Relaxed crystal structures

PtSnS (P213), relaxed in r2SCAN:
{"group": "P2_13", "cell": {"a": 6.166}, "sites": [["Pt", "4a", 0.0103, 0.0103, 0.0103], ["Sn", "4a", 0.3808, 0.3808, 0.3808], ["S", "4a", 0.6184, 0.6184, 0.6184]]}

RuS2 (Pa-3), relaxed in r2SCAN:
{"group": "Pa-3", "cell": {"a": 5.632}, "sites": [["Ru", "4a", 0, 0, 0], ["S", "8c", 0.3879, 0.3879, 0.3879]]}
